Relaxed point defects in Cu2ZnSnSe2S2 (Fmm2)

Each is one defect in a periodic cell, named by the atoms that it adds and removes. Nearby atoms may have rearranged, and its site needn't be the most stable one. Unless it was free, the lattice is the bulk crystal's, which may come from another functional.

One Se vacancy (Cu12S12Se11Sn6Zn6, charge -2), loosely relaxed in r2SCAN:
47
Lattice="-3.897 7.8771 5.5754 -3.897 7.8771 -5.5754 -7.794 -7.8771 0" pbc="T T T"
Cu -5.836 5.938 -5.553
S -9.798 0.03 -4.464
S -5.942 3.927 -4.48
S -9.777 3.925 -4.412
S -5.787 7.934 -4.443
Zn -11.684 0.337 -3.065
Zn -7.844 3.952 -3.138
Sn -7.79 -0.022 -3.019
Sn -7.784 7.871 -2.994
Sn -11.707 3.322 -2.81
Sn -3.97 4.094 -2.788
Se -7.778 -2.056 -1.473
Se -7.855 2.057 -1.505
Se -11.727 5.693 -1.509
Se -7.782 5.809 -1.485
Se -7.674 9.969 -1.507
Se -3.974 1.774 -1.411
Se -3.861 6.462 -1.402
Cu -2.005 2.03 -0.072
Cu -9.792 5.881 -0.094
Cu -5.814 5.925 -0.075
Cu -9.737 -1.964 -0.038
Cu -5.869 -1.976 0.013
Cu -5.931 1.957 0.035
Cu -13.638 5.934 -0.042
Cu -9.632 9.843 -0.043
Cu -9.356 1.942 0.327
Cu -6.176 9.864 0.331
S -9.704 -3.921 1.139
S -9.823 3.939 1.113
S -5.758 3.964 1.1
S -9.678 7.837 1.098
S -9.656 -0.045 1.212
S -5.933 -0.019 1.199
S -13.6 3.989 1.163
S -5.912 7.854 1.171
Zn -3.837 3.982 2.425
Zn -11.697 3.93 2.498
Zn -7.831 7.88 2.544
Sn -11.688 0.01 2.633
Zn -7.768 -0.222 2.665
Sn -7.779 3.93 2.718
Se -11.684 2.079 4.13
Se -3.903 5.811 4.111
Se -7.714 1.682 4.156
Se -7.796 6.135 4.206
Cu -9.684 2.015 5.504

One Zn vacancy (Cu12S12Se12Sn6Zn5, charge -2), loosely relaxed in r2SCAN:
47
Lattice="-3.897 7.8771 5.5754 -3.897 7.8771 -5.5754 -7.794 -7.8771 0" pbc="T T T"
Cu -9.74 1.949 -5.536
Cu -5.868 5.943 -5.522
S -9.758 -0.003 -4.415
S -9.701 3.941 -4.395
S -5.873 3.935 -4.402
S -5.805 7.885 -4.38
Sn -7.835 0.005 -3.022
Zn -7.786 3.941 -3.019
Sn -7.747 7.884 -3.014
Sn -11.684 3.842 -2.887
Sn -3.901 4.036 -2.88
Se -7.793 -2.04 -1.456
Se -11.695 1.751 -1.529
Se -3.892 6.129 -1.519
Se -3.882 1.903 -1.443
Se -7.8 2.043 -1.447
Se -7.782 5.836 -1.447
Se -11.696 5.977 -1.444
Se -7.785 9.928 -1.446
Cu -9.834 -1.975 -0.036
Cu -5.864 -1.968 -0.001
Cu -9.841 1.97 -0.049
Cu -5.856 1.975 -0.008
Cu -13.639 5.923 0.046
Cu -9.752 5.906 -0.01
Cu -5.768 5.906 -0.048
Cu -9.744 9.848 0
Cu -5.776 9.856 -0.044
Cu -1.985 1.957 0.058
S -9.79 3.918 1.143
S -9.707 0.001 1.17
S -5.91 0 1.168
S -13.614 3.921 1.182
S -5.791 3.952 1.157
S -1.968 3.955 1.175
S -9.663 7.874 1.172
S -5.875 7.871 1.162
Sn -11.691 0.007 2.637
Zn -7.8 -0.015 2.56
Zn -11.7 3.937 2.555
Sn -7.794 3.948 2.608
Zn -3.879 3.943 2.559
Zn -7.775 7.896 2.561
Se -7.791 1.892 4.127
Se -7.779 5.998 4.139
Se -11.688 2.062 4.161
Se -3.892 5.826 4.155

One Sn vacancy (Cu12S12Se12Sn5Zn6, charge -4), relaxed in r2SCAN:
47
Lattice="-3.897 7.8771 5.5754 -3.897 7.8771 -5.5754 -7.794 -7.8771 0" pbc="T T T"
S -9.792 0.006 -4.435
S -9.689 3.924 -4.404
S -5.889 3.934 -4.421
S -5.802 7.863 -4.408
Zn -11.685 0.001 -3.015
Sn -11.715 3.946 -2.965
Zn -7.779 3.948 -3.021
Sn -3.869 3.952 -2.966
Sn -7.825 -0.03 -2.93
Sn -7.778 7.92 -2.93
Se -7.782 -2.134 -1.478
Se -7.782 10.008 -1.465
Se -11.697 1.897 -1.424
Se -3.884 1.895 -1.434
Se -7.791 2.073 -1.444
Se -7.755 5.825 -1.441
Se -11.685 5.998 -1.438
Se -3.874 5.993 -1.408
Cu -5.98 -5.896 -0.07
Cu -1.838 1.977 -0.057
Cu -13.776 5.915 -0.07
Cu -5.865 -1.974 -0.009
Cu -5.841 1.985 0.001
Cu -9.747 5.906 0.003
Cu -9.751 9.837 -0.024
Cu -9.7 -1.941 0.054
Cu -9.756 1.905 0.055
Cu -5.843 5.975 0.108
Cu -5.909 9.823 0.082
S -9.722 -0.016 1.182
S -5.864 -0.008 1.164
S -9.778 3.922 1.16
S -5.797 3.949 1.185
S -2.013 3.922 1.169
S -13.565 3.963 1.166
S -9.711 7.881 1.196
S -5.845 7.905 1.217
Zn -7.902 -0.012 2.444
Zn -7.674 7.889 2.472
Sn -7.797 3.942 2.63
Zn -11.689 3.704 2.663
Zn -3.889 4.171 2.677
Se -11.699 1.813 4.023
Se -3.908 6.071 4.026
Se -7.798 1.87 4.124
Se -7.787 6.003 4.142
Cu -5.741 5.903 5.501

One Sn vacancy (Cu12S12Se12Sn5Zn6, charge -2, atomic moments summing to 1.6 μB), relaxed in r2SCAN:
47
Lattice="-3.897 7.8771 5.5754 -3.897 7.8771 -5.5754 -7.794 -7.8771 0" pbc="T T T"
S -9.791 0.006 -4.428
S -9.694 3.92 -4.404
S -5.88 3.945 -4.421
S -5.813 7.862 -4.398
Zn -11.687 0.004 -3.008
Zn -7.786 3.954 -3.018
Sn -7.823 -0.034 -2.94
Sn -11.699 3.948 -2.944
Sn -3.883 3.966 -2.944
Sn -7.797 7.915 -2.926
Se -7.787 -2.123 -1.447
Se -11.689 1.897 -1.417
Se -3.873 1.889 -1.449
Se -7.774 2.059 -1.436
Se -7.765 5.831 -1.438
Se -11.69 6.011 -1.438
Se -3.882 6.004 -1.399
Se -7.782 9.999 -1.443
Cu -6.019 -5.884 -0.094
Cu -1.849 1.974 -0.051
Cu -13.783 5.894 -0.076
Cu -5.833 -1.973 -0.023
Cu -9.711 1.914 0.043
Cu -5.814 1.968 -0.017
Cu -9.753 5.905 0.001
Cu -9.759 9.849 -0.013
Cu -9.684 -1.918 0.066
Cu -5.858 5.982 0.109
Cu -5.905 9.827 0.094
S -9.706 0.003 1.178
S -5.872 -0.012 1.161
S -9.782 3.927 1.169
S -5.802 3.94 1.17
S -1.984 3.925 1.154
S -13.582 3.964 1.171
S -9.725 7.882 1.189
S -5.843 7.903 1.214
Zn -7.881 0.008 2.467
Zn -7.697 7.882 2.45
Sn -7.792 3.939 2.633
Zn -3.897 4.131 2.632
Zn -11.678 3.718 2.651
Se -11.724 1.789 4.01
Se -3.903 6.039 4.025
Se -7.811 1.876 4.142
Se -7.776 6.011 4.133
Cu -5.74 5.894 5.499

One Sn vacancy (Cu12S12Se12Sn5Zn6, charge -3, atomic moments summing to 0.8 μB), relaxed in r2SCAN:
47
Lattice="-3.897 7.8771 5.5754 -3.897 7.8771 -5.5754 -7.794 -7.8771 0" pbc="T T T"
S -9.796 -0.002 -4.433
S -9.697 3.922 -4.403
S -5.887 3.939 -4.421
S -5.807 7.88 -4.405
Zn -11.686 0.003 -3.012
Sn -11.714 3.949 -2.957
Zn -7.792 3.956 -3.017
Sn -7.832 -0.033 -2.929
Sn -3.877 3.958 -2.949
Sn -7.786 7.926 -2.93
Se -7.762 -2.138 -1.472
Se -7.787 10.005 -1.454
Se -11.694 1.899 -1.42
Se -3.874 1.896 -1.436
Se -7.782 2.068 -1.435
Se -7.761 5.837 -1.44
Se -11.692 6.007 -1.434
Se -3.875 6.001 -1.4
Cu -5.996 -5.905 -0.07
Cu -1.814 1.984 -0.076
Cu -13.792 5.885 -0.089
Cu -5.835 -1.968 -0.011
Cu -9.666 -1.931 0.043
Cu -9.726 1.909 0.046
Cu -5.823 1.981 -0.008
Cu -9.752 5.902 0.003
Cu -9.756 9.841 -0.015
Cu -5.844 5.979 0.11
Cu -5.903 9.821 0.079
S -9.706 -0.019 1.17
S -5.869 -0.005 1.165
S -9.782 3.921 1.166
S -5.805 3.949 1.179
S -2.008 3.921 1.16
S -13.576 3.957 1.17
S -9.724 7.881 1.196
S -5.844 7.905 1.219
Zn -7.891 0.001 2.459
Zn -7.688 7.9 2.456
Sn -7.798 3.94 2.632
Zn -11.698 3.701 2.666
Zn -3.888 4.153 2.657
Se -11.689 1.784 3.999
Se -3.93 6.055 4.034
Se -7.806 1.877 4.136
Se -7.782 6.013 4.133
Cu -5.767 5.902 5.525

One Sn vacancy (Cu12S12Se12Sn5Zn6, charge -1, atomic moments summing to 0.8 μB), relaxed in r2SCAN:
47
Lattice="-3.897 7.8771 5.5754 -3.897 7.8771 -5.5754 -7.794 -7.8771 0" pbc="T T T"
S -9.794 -0.005 -4.428
S -9.7 3.917 -4.407
S -5.883 3.943 -4.423
S -5.814 7.867 -4.395
Zn -11.687 0.002 -3.004
Zn -7.797 3.96 -3.017
Sn -7.829 -0.031 -2.939
Sn -11.702 3.95 -2.938
Sn -3.89 3.973 -2.937
Sn -7.799 7.919 -2.921
Se -3.858 1.887 -1.452
Se -7.768 -2.128 -1.442
Se -11.682 1.896 -1.411
Se -7.768 2.057 -1.425
Se -7.769 5.831 -1.433
Se -11.698 6.007 -1.431
Se -3.878 6.004 -1.392
Se -7.789 10.004 -1.436
Cu -1.837 1.975 -0.056
Cu -13.798 5.879 -0.096
Cu -5.814 -1.966 -0.018
Cu -9.698 1.913 0.043
Cu -5.798 1.965 -0.027
Cu -9.757 5.898 -0.001
Cu -9.762 9.846 -0.009
Cu -9.661 -1.906 0.058
Cu -5.85 5.983 0.111
Cu -5.896 9.823 0.079
S -1.982 3.929 1.146
S -9.708 0.001 1.185
S -5.874 -0.007 1.163
S -9.787 3.921 1.169
S -5.804 3.938 1.165
S -13.591 3.958 1.168
S -9.731 7.878 1.189
S -5.845 7.902 1.209
Zn -7.705 7.885 2.445
Zn -7.883 0.008 2.481
Zn -11.692 3.727 2.642
Sn -7.794 3.939 2.631
Zn -3.891 4.133 2.621
Se -11.715 1.792 4.007
Se -3.925 6.043 4.024
Se -7.815 1.882 4.145
Se -7.77 6.016 4.13
Cu -9.912 1.981 5.48
Cu -5.758 5.895 5.514

One interstitial S atom (Cu12S13Se12Sn6Zn6, charge -2), loosely relaxed in r2SCAN:
49
Lattice="-3.897 7.8771 5.5754 -3.897 7.8771 -5.5754 -7.794 -7.8771 0" pbc="T T T"
Cu -9.792 1.951 -5.511
Cu -5.558 5.921 -5.187
S -7.739 5.849 -4.668
S -9.728 -0.035 -4.397
S -9.998 3.849 -4.311
S -5.573 3.785 -4.291
S -5.534 8.08 -4.272
Zn -7.809 4.16 -3.052
Sn -7.786 7.707 -3.076
Zn -11.53 0.009 -2.922
Sn -7.758 0.023 -2.932
Sn -11.885 3.856 -2.869
Sn -3.704 3.792 -2.826
Se -7.787 2.144 -1.531
Se -7.783 9.842 -1.505
Se -7.743 -2.032 -1.396
Se -3.805 1.664 -1.428
Se -3.844 5.936 -1.426
Se -11.76 5.989 -1.44
Se -11.7 1.835 -1.329
Se -7.815 5.863 -1.205
Cu -9.685 1.885 -0.066
Cu -5.833 1.923 -0.137
Cu -9.732 9.902 -0.105
Cu -9.721 -1.945 0.014
Cu -1.911 2.054 0.046
Cu -13.694 5.879 0.003
Cu -9.854 5.906 0.042
Cu -5.782 5.895 0.036
Cu -5.905 9.92 -0.014
Cu -5.99 -1.911 0.233
S -9.877 3.853 1.047
S -9.807 7.944 1.045
S -5.718 3.86 1.055
S -5.833 7.916 1.058
S -9.739 0.003 1.208
S -13.486 3.944 1.207
S -2.125 3.988 1.194
S -6.135 0.176 1.269
Zn -7.812 7.88 2.263
Sn -7.803 3.901 2.356
Zn -11.599 3.941 2.591
Zn -3.993 3.897 2.612
Sn -3.96 7.868 2.638
Zn -7.922 0.109 2.685
Se -7.919 5.968 3.614
Se -11.68 2.058 4.139
Se -7.856 2.049 4.165
Se -3.981 5.811 4.184

One interstitial S atom (Cu12S13Se12Sn6Zn6, charge -1, atomic moments summing to 0.8 μB), loosely relaxed in r2SCAN:
49
Lattice="-3.897 7.8771 5.5754 -3.897 7.8771 -5.5754 -7.794 -7.8771 0" pbc="T T T"
Cu -9.767 1.916 -5.55
Cu -5.767 5.943 -5.42
S -7.79 5.815 -4.526
S -9.729 -0.039 -4.395
S -5.627 3.785 -4.351
S -9.975 3.798 -4.332
S -5.602 8.044 -4.335
Zn -11.579 0.02 -2.972
Zn -7.834 4.109 -2.957
Sn -7.79 7.735 -3
Sn -7.772 0.035 -2.919
Sn -3.742 3.848 -2.897
Sn -11.875 3.886 -2.897
Se -3.827 1.749 -1.463
Se -7.802 2.127 -1.482
Se -3.848 5.958 -1.454
Se -7.773 9.867 -1.479
Se -7.737 -2.033 -1.392
Se -11.695 1.86 -1.384
Se -11.736 5.989 -1.449
Se -7.815 5.874 -1.149
Cu -5.826 1.949 -0.119
Cu -9.738 9.858 -0.097
Cu -9.731 -1.958 0
Cu -9.726 1.894 -0.031
Cu -1.931 2.031 0.011
Cu -13.66 5.886 0.006
Cu -5.761 5.901 0.039
Cu -5.869 9.905 -0.014
Cu -9.863 5.905 0.071
Cu -5.937 -1.923 0.203
S -9.851 3.866 1.089
S -5.725 3.878 1.078
S -9.79 7.92 1.098
S -5.825 7.914 1.076
S -9.75 -0.012 1.201
S -6.087 0.179 1.248
S -13.483 3.943 1.191
S -2.114 3.971 1.174
Zn -7.798 7.89 2.318
Sn -7.786 3.91 2.402
Zn -7.903 0.078 2.645
Zn -11.611 3.938 2.596
Zn -3.968 3.895 2.599
Sn -3.95 7.888 2.642
Se -7.781 5.984 3.727
Se -7.831 2.007 4.141
Se -11.675 2.058 4.145
Se -3.931 5.817 4.172

One interstitial Se atom (Cu12S12Se13Sn6Zn6, charge -2), loosely relaxed in r2SCAN:
49
Lattice="-3.897 7.8771 5.5754 -3.897 7.8771 -5.5754 -7.794 -7.8771 0" pbc="T T T"
Cu -5.824 5.938 -5.535
S -9.014 3.961 -4.925
S -5.771 3.963 -4.382
S -9.794 -0.04 -4.311
S -5.797 7.868 -4.328
Sn -11.693 2.918 -3.8
Se -10.644 5.106 -3.096
Zn -7.766 4.002 -3.037
Sn -7.778 0.019 -2.891
Sn -3.832 3.94 -2.925
Sn -7.811 7.901 -2.913
Zn -3.908 7.859 -2.842
Se -7.75 -2.061 -1.383
Se -3.891 1.902 -1.426
Se -7.814 2.122 -1.429
Se -7.772 5.858 -1.37
Se -3.905 5.952 -1.391
Se -7.802 9.947 -1.383
Se -11.729 1.866 -1.323
Se -11.752 6.174 -1.149
Cu -5.744 -1.809 -0.087
Cu -9.736 -1.978 0.004
Cu -9.772 1.988 0.047
Cu -5.862 2.104 -0.007
Cu -5.859 5.929 0.042
Cu -13.574 9.752 0.019
Cu -9.765 9.883 0.017
Cu -2.005 1.947 0.064
Cu -13.737 5.885 0.109
Cu -9.737 5.987 0.135
Cu -5.864 9.865 0.051
S -5.818 0.136 1.105
S -9.633 -0.02 1.158
S -13.544 3.921 1.216
S -9.771 3.967 1.2
S -5.894 4 1.233
S -2.282 3.98 1.159
S -5.849 7.897 1.153
S -9.664 7.961 1.257
Zn -7.737 -0.136 2.545
Zn -7.716 7.976 2.53
Sn -11.636 -0.015 2.588
Zn -11.643 3.931 2.595
Zn -3.997 3.942 2.611
Sn -7.838 3.962 2.738
Se -7.724 1.794 4.058
Se -11.674 2.006 4.126
Se -7.672 6.137 4.072
Se -3.897 5.854 4.165

One interstitial Se atom (Cu12S12Se13Sn6Zn6, charge -1, atomic moments summing to 0.8 μB), loosely relaxed in r2SCAN:
49
Lattice="-3.897 7.8771 5.5754 -3.897 7.8771 -5.5754 -7.794 -7.8771 0" pbc="T T T"
Cu -5.822 5.909 -5.553
Cu -9.785 1.94 -5.487
S -9.041 3.976 -4.877
S -5.748 3.948 -4.383
S -9.808 -0.032 -4.302
S -5.771 7.847 -4.345
Sn -11.687 2.982 -3.719
Zn -7.715 3.976 -3.029
Se -10.658 5.137 -3.043
Sn -7.762 0.028 -2.903
Sn -3.816 3.909 -2.916
Sn -7.793 7.891 -2.925
Zn -3.913 7.771 -2.846
Se -7.749 -2.044 -1.394
Se -11.744 1.816 -1.369
Se -3.873 1.875 -1.411
Se -7.796 2.112 -1.425
Se -7.777 5.854 -1.384
Se -3.893 5.902 -1.359
Se -7.806 9.936 -1.397
Se -11.782 6.223 -1.15
Cu -5.76 -1.819 -0.071
Cu -9.71 -1.976 0.028
Cu -9.775 1.99 -0.013
Cu -5.851 2.09 0.001
Cu -5.879 5.926 0.041
Cu -9.776 9.885 -0.008
Cu -5.881 9.861 0.039
Cu -1.934 1.946 0.052
Cu -13.759 5.894 0.114
Cu -9.759 5.997 0.122
S -5.82 0.128 1.128
S -2.23 3.952 1.147
S -5.827 7.897 1.149
S -9.646 0.003 1.159
S -13.544 3.925 1.203
S -9.772 3.967 1.165
S -5.879 3.991 1.232
S -9.655 7.97 1.242
Zn -7.711 7.96 2.527
Zn -7.754 -0.056 2.559
Sn -11.634 -0.023 2.6
Zn -3.984 3.919 2.599
Zn -11.639 3.975 2.563
Sn -7.844 3.974 2.717
Se -7.778 1.842 4.1
Se -11.676 2.038 4.094
Se -3.892 5.833 4.148
Se -7.681 6.12 4.071

One interstitial Sn atom (Cu12S12Se12Sn7Zn6, charge +4), loosely relaxed in r2SCAN:
49
Lattice="-3.897 7.8771 5.5754 -3.897 7.8771 -5.5754 -7.794 -7.8771 0" pbc="T T T"
S -5.826 3.934 -4.49
S -5.645 7.88 -4.545
S -9.748 0.03 -4.392
S -9.811 3.812 -4.366
Zn -11.637 -0.049 -3.034
Sn -7.753 -0.032 -2.956
Sn -12.038 3.648 -3.002
Zn -7.569 3.724 -3.044
Sn -7.475 8.18 -3.014
Sn -3.89 3.877 -2.946
Sn -9.753 5.917 -2.862
Se -3.925 1.817 -1.458
Se -11.988 5.922 -1.504
Se -7.511 5.916 -1.497
Se -3.937 5.958 -1.47
Se -7.797 -2.06 -1.427
Se -11.737 1.765 -1.382
Se -7.867 2.009 -1.416
Se -7.772 10.046 -1.387
Cu -9.782 -1.98 -0.08
Cu -1.975 1.958 -0.086
Cu -5.884 2.101 -0.137
Cu -9.745 5.919 -0.097
Cu -5.876 -1.961 0.027
Cu -9.83 1.988 0.028
Cu -9.714 9.826 0.021
Cu -5.873 9.836 0.054
Cu -13.873 5.926 0.177
Cu -5.683 5.88 0.151
S -2.162 3.916 1.018
S -9.81 -0.011 1.082
S -9.804 3.97 1.078
S -9.703 7.849 1.107
S -5.808 0.117 1.21
S -13.599 3.931 1.18
S -5.868 3.907 1.204
S -5.946 7.866 1.182
Zn -11.671 3.984 2.512
Zn -3.964 3.973 2.534
Zn -8.109 0.202 2.562
Sn -7.879 3.978 2.625
Zn -7.855 7.814 2.555
Sn -3.956 7.933 2.618
Se -11.695 2.121 4.096
Se -3.87 5.85 4.09
Se -7.753 1.931 4.157
Se -7.803 5.985 4.188
Cu -9.755 1.871 5.443
Cu -5.805 5.902 5.504

One interstitial Sn atom (Cu12S12Se12Sn7Zn6, charge +2), relaxed in r2SCAN:
49
Lattice="-3.897 7.8771 5.5754 -3.897 7.8771 -5.5754 -7.794 -7.8771 0" pbc="T T T"
Cu -5.832 5.937 -5.499
S -8.783 3.941 -4.798
S -9.748 0.004 -4.454
S -5.657 3.971 -4.361
S -5.774 7.913 -4.384
Zn -11.659 0.03 -3.026
Sn -7.784 0.016 -2.953
Sn -7.778 7.898 -2.977
Zn -7.505 3.967 -2.896
Sn -3.762 3.994 -2.867
Sn -13.285 3.968 -1.935
Se -11.481 2.035 -1.621
Se -11.496 5.943 -1.581
Se -3.862 1.901 -1.436
Se -7.816 2.051 -1.43
Se -7.789 5.887 -1.414
Se -3.834 6.072 -1.407
Se -7.855 9.992 -1.434
Se -7.767 -2.015 -1.339
Cu -5.659 -1.925 -0.126
Cu -5.863 1.955 -0.07
Cu -5.688 9.931 -0.094
Cu -9.751 2.033 0.04
Cu -13.524 5.913 -0.038
Cu -5.836 6.011 -0.044
Cu -9.784 -1.99 0.144
Cu -2.01 2.041 0.097
Cu -9.736 5.914 0.059
Cu -9.772 9.877 0.09
S -6.068 3.972 1.003
S -5.825 0.006 1.092
S -5.813 7.973 1.092
S -9.699 0.046 1.169
S -2.44 3.945 1.225
S -13.465 3.975 1.24
S -9.839 3.963 1.209
S -9.689 7.89 1.181
Sn -7.177 -3.695 1.446
Zn -7.754 -0.01 2.465
Zn -4.395 3.962 2.478
Zn -7.723 7.979 2.471
Sn -11.666 0.094 2.632
Zn -11.626 3.964 2.69
Sn -7.872 3.957 2.654
Se -7.655 1.826 4.039
Se -7.612 6.104 4.017
Se -3.93 5.841 4.118
Se -11.675 2.09 4.264
Cu -9.614 1.976 5.505

One interstitial Sn atom (Cu12S12Se12Sn7Zn6, charge +1, atomic moments summing to 0.8 μB), relaxed in r2SCAN:
49
Lattice="-3.897 7.8771 5.5754 -3.897 7.8771 -5.5754 -7.794 -7.8771 0" pbc="T T T"
Cu -5.829 5.936 -5.502
S -8.803 3.954 -4.775
S -9.737 0.019 -4.444
S -5.654 3.963 -4.369
S -5.783 7.915 -4.393
Zn -11.667 0.027 -3.036
Sn -7.792 7.877 -2.986
Sn -7.775 0.023 -2.939
Zn -7.491 3.969 -2.902
Sn -3.754 3.986 -2.873
Sn -13.313 3.971 -1.907
Se -11.481 1.992 -1.622
Se -11.487 5.979 -1.607
Se -3.867 1.891 -1.449
Se -7.797 2.063 -1.424
Se -7.775 5.872 -1.416
Se -3.841 6.069 -1.428
Se -7.849 9.936 -1.44
Se -7.769 -2.011 -1.341
Cu -5.687 -1.947 -0.118
Cu -5.851 1.965 -0.052
Cu -5.679 9.891 -0.069
Cu -9.759 2.034 0.036
Cu -9.747 5.926 0.04
Cu -13.499 5.954 -0.034
Cu -5.827 5.99 -0.037
Cu -9.769 -1.967 0.117
Cu -2.002 2.043 0.083
Cu -9.756 9.871 0.072
S -6.048 3.972 1.035
S -5.832 0.003 1.081
S -5.821 7.949 1.103
S -9.696 0.054 1.171
S -13.472 3.974 1.229
S -9.843 3.973 1.194
S -2.447 3.964 1.177
S -9.689 7.893 1.181
Sn -7.211 -3.779 1.507
Zn -7.748 0.008 2.467
Zn -4.352 3.967 2.5
Zn -7.731 7.965 2.474
Sn -11.67 0.107 2.633
Sn -7.884 3.971 2.65
Zn -11.636 3.98 2.672
Se -7.665 1.843 4.039
Se -7.632 6.1 4.03
Se -3.932 5.893 4.128
Se -11.669 2.113 4.262
Cu -9.609 1.981 5.514

Cu in place of one S atom (Cu13S11Se12Sn6Zn6, charge -1), loosely relaxed in r2SCAN:
48
Lattice="-3.897 7.8771 5.5754 -3.897 7.8771 -5.5754 -7.794 -7.8771 0" pbc="T T T"
Cu -5.863 5.913 -5.503
S -5.868 3.926 -4.387
S -5.876 7.876 -4.36
S -9.723 4.012 -4.328
Sn -7.889 0.022 -3.289
Zn -11.623 -0.031 -3.228
Zn -7.767 3.878 -2.958
Sn -11.731 3.937 -2.883
Sn -3.908 3.941 -2.891
Sn -7.858 7.857 -2.919
Se -7.777 -1.954 -1.491
Se -11.653 1.823 -1.469
Se -7.772 1.972 -1.486
Se -3.901 1.895 -1.369
Se -7.785 5.77 -1.419
Se -3.892 6.048 -1.449
Se -7.751 9.961 -1.442
Se -11.682 6.014 -1.319
Cu -13.707 5.585 -0.146
Cu -9.725 -1.955 -0.04
Cu -5.904 -1.918 0.012
Cu -9.708 1.965 -0.028
Cu -5.906 1.967 0.028
Cu -5.828 5.926 -0.002
Cu -9.67 9.839 0.036
Cu -5.79 9.804 -0.014
Cu -1.981 1.971 0.082
Cu -9.698 5.892 0.072
Cu -13.819 7.89 0.725
S -9.658 -0.003 1.165
S -5.978 0.018 1.212
S -13.582 3.865 1.242
S -9.787 3.891 1.191
S -5.823 3.944 1.181
S -1.989 3.972 1.162
S -9.482 7.873 1.161
S -5.903 7.862 1.189
Zn -3.906 3.926 2.541
Sn -11.672 0.005 2.592
Zn -7.836 -0.007 2.618
Zn -11.662 3.999 2.645
Zn -7.756 7.878 2.635
Sn -7.8 3.951 2.657
Se -3.95 5.822 4.12
Se -7.759 1.884 4.224
Se -11.736 2.048 4.161
Se -7.79 5.986 4.205
Cu -9.767 2.322 5.395

Cu in place of one S atom (Cu13S11Se12Sn6Zn6, charge -3), relaxed in r2SCAN:
48
Lattice="-3.897 7.8771 5.5754 -3.897 7.8771 -5.5754 -7.794 -7.8771 0" pbc="T T T"
Cu -5.903 5.89 -5.515
S -5.894 3.915 -4.378
S -5.777 7.872 -4.385
S -9.772 3.998 -4.255
Zn -11.238 0.307 -3.701
Sn -7.827 -0.016 -3.137
Zn -7.816 3.879 -2.982
Sn -3.92 3.98 -2.853
Sn -7.772 7.865 -2.946
Sn -11.806 3.984 -2.61
Se -3.838 6.215 -1.637
Se -11.66 1.551 -1.514
Se -7.831 9.954 -1.46
Se -7.749 -2.039 -1.422
Se -3.897 1.888 -1.369
Se -7.755 2.005 -1.433
Se -7.822 5.802 -1.423
Se -11.787 6.426 -1
Cu -13.805 5.419 -0.254
Cu -9.797 -1.968 -0.093
Cu -9.77 1.961 -0.071
Cu -5.762 5.941 -0.133
Cu -5.824 9.737 -0.071
Cu -9.8 9.826 0.015
Cu -5.904 -1.945 0.114
Cu -5.874 1.966 0.059
Cu -1.957 1.972 0.065
Cu -9.71 5.945 0.146
Cu -6.221 -5.77 0.233
Cu -13.238 7.755 0.405
S -5.793 3.996 1.084
S -2.004 3.97 1.142
S -9.633 -0.023 1.171
S -9.805 3.904 1.151
S -5.853 7.821 1.186
S -5.809 11.674 1.205
S -5.96 0.032 1.266
S -9.438 7.924 1.257
Zn -3.913 3.883 2.417
Sn -11.635 0 2.601
Zn -11.666 4.013 2.562
Zn -7.842 0.076 2.668
Sn -7.784 3.898 2.715
Zn -7.679 7.893 2.671
Se -11.771 2.083 4.076
Se -4.028 5.761 4.055
Se -7.846 6.033 4.228
Se -8.008 1.811 4.404

Cu in place of one Se atom (Cu13S12Se11Sn6Zn6, charge -1), relaxed in r2SCAN:
48
Lattice="-3.897 7.8771 5.5754 -3.897 7.8771 -5.5754 -7.794 -7.8771 0" pbc="T T T"
S -9.75 -0.036 -4.591
S -5.856 7.879 -4.584
S -9.778 3.92 -4.399
S -5.876 3.857 -4.443
Zn -3.903 7.697 -3.389
Zn -7.803 3.914 -3.159
Sn -7.833 -0.04 -3.012
Sn -7.765 7.841 -3.012
Sn -3.844 4.276 -2.871
Sn -11.735 3.62 -2.824
Se -7.869 -2.073 -1.472
Se -7.912 2.034 -1.503
Se -3.976 1.978 -1.475
Se -7.717 5.784 -1.5
Se -11.618 5.872 -1.505
Se -7.647 9.902 -1.492
Cu -11.77 1.557 -1.357
Se -3.909 7.126 -1.109
Cu -5.925 1.999 -0.051
Cu -2.03 2.059 -0.069
Cu -13.573 5.816 -0.102
Cu -9.69 5.881 -0.07
Cu -5.969 -1.986 0.032
Cu -9.799 -1.861 0.003
Cu -5.816 5.995 -0.028
Cu -9.602 9.784 -0.014
Cu -9.568 1.92 0.2
Cu -5.977 9.724 0.223
S -9.764 -3.868 1.123
S -5.882 0.012 1.132
S -13.485 3.857 1.053
S -5.782 3.983 1.103
S -9.742 3.948 1.156
S -9.703 7.826 1.156
S -9.63 -0.001 1.347
S -6.001 7.818 1.367
Zn -11.693 3.912 2.496
Zn -3.853 3.94 2.479
Zn -7.692 -0.064 2.642
Sn -7.746 3.941 2.617
Zn -7.913 7.914 2.709
Sn -3.912 7.872 2.697
Se -7.681 1.88 4.128
Se -3.898 5.768 4.14
Se -11.684 2.085 4.152
Se -7.881 5.943 4.176
Cu -9.679 2.016 5.502
Cu -5.881 5.818 5.548
